Relaxed structures: P63/mmc Ru(0001) on P6/mmm YSi2(11-20)

9 cells of Ru(0001) on 2 of YSi2(11-20), with [2-1-10] along [0001]; the film is strained by +0.4% and −1.8% in the plane and +0.5% along its normal. The learned potential PET-MAD placed the film on the substrate, for up to three pairs of terminations. DFT then relaxed up to 6 Å on each side of the interface, with the rest of the substrate held and the rest of the film rigid, and the same atoms of each slab alone.

The strained slab of P63/mmc Ru(0001) alone (Ru54), relaxed in r2SCAN+rVV10:
54
Lattice="-7.9507 0 0 -3.9753 -7.0437 0 0 0 24" pbc="T T F"
Ru -9.266 -6.006 6.707
Ru -6.615 -6.006 6.707
Ru -3.965 -6.006 6.707
Ru -7.94 -3.658 6.707
Ru -5.29 -3.658 6.707
Ru -2.64 -3.658 6.707
Ru -6.615 -1.31 6.707
Ru -3.965 -1.31 6.707
Ru -1.315 -1.31 6.707
Ru -10.596 -6.8 8.766
Ru -7.946 -6.8 8.766
Ru -5.295 -6.8 8.766
Ru -9.271 -4.452 8.766
Ru -6.62 -4.452 8.766
Ru -3.97 -4.452 8.766
Ru -7.946 -2.105 8.766
Ru -5.295 -2.105 8.766
Ru -2.645 -2.105 8.766
Ru -9.26 -5.999 10.896
Ru -6.61 -5.999 10.896
Ru -3.96 -5.999 10.896
Ru -7.935 -3.651 10.896
Ru -5.285 -3.651 10.896
Ru -2.635 -3.651 10.896
Ru -6.61 -1.303 10.896
Ru -3.96 -1.303 10.896
Ru -1.309 -1.303 10.896
Ru -10.604 -6.8 13.062
Ru -7.954 -6.8 13.062
Ru -5.304 -6.8 13.062
Ru -9.279 -4.452 13.062
Ru -6.629 -4.452 13.062
Ru -3.979 -4.452 13.062
Ru -7.954 -2.104 13.062
Ru -5.304 -2.104 13.062
Ru -2.654 -2.104 13.062
Ru -9.279 -6.01 15.218
Ru -6.629 -6.01 15.218
Ru -3.979 -6.01 15.218
Ru -7.954 -3.662 15.218
Ru -5.304 -3.662 15.218
Ru -2.654 -3.662 15.218
Ru -6.629 -1.314 15.218
Ru -3.979 -1.314 15.218
Ru -1.329 -1.314 15.218
Ru -10.604 -6.807 17.28
Ru -7.953 -6.807 17.28
Ru -5.303 -6.807 17.28
Ru -9.278 -4.459 17.28
Ru -6.628 -4.459 17.28
Ru -3.978 -4.459 17.28
Ru -7.953 -2.111 17.28
Ru -5.303 -2.111 17.28
Ru -2.653 -2.111 17.28
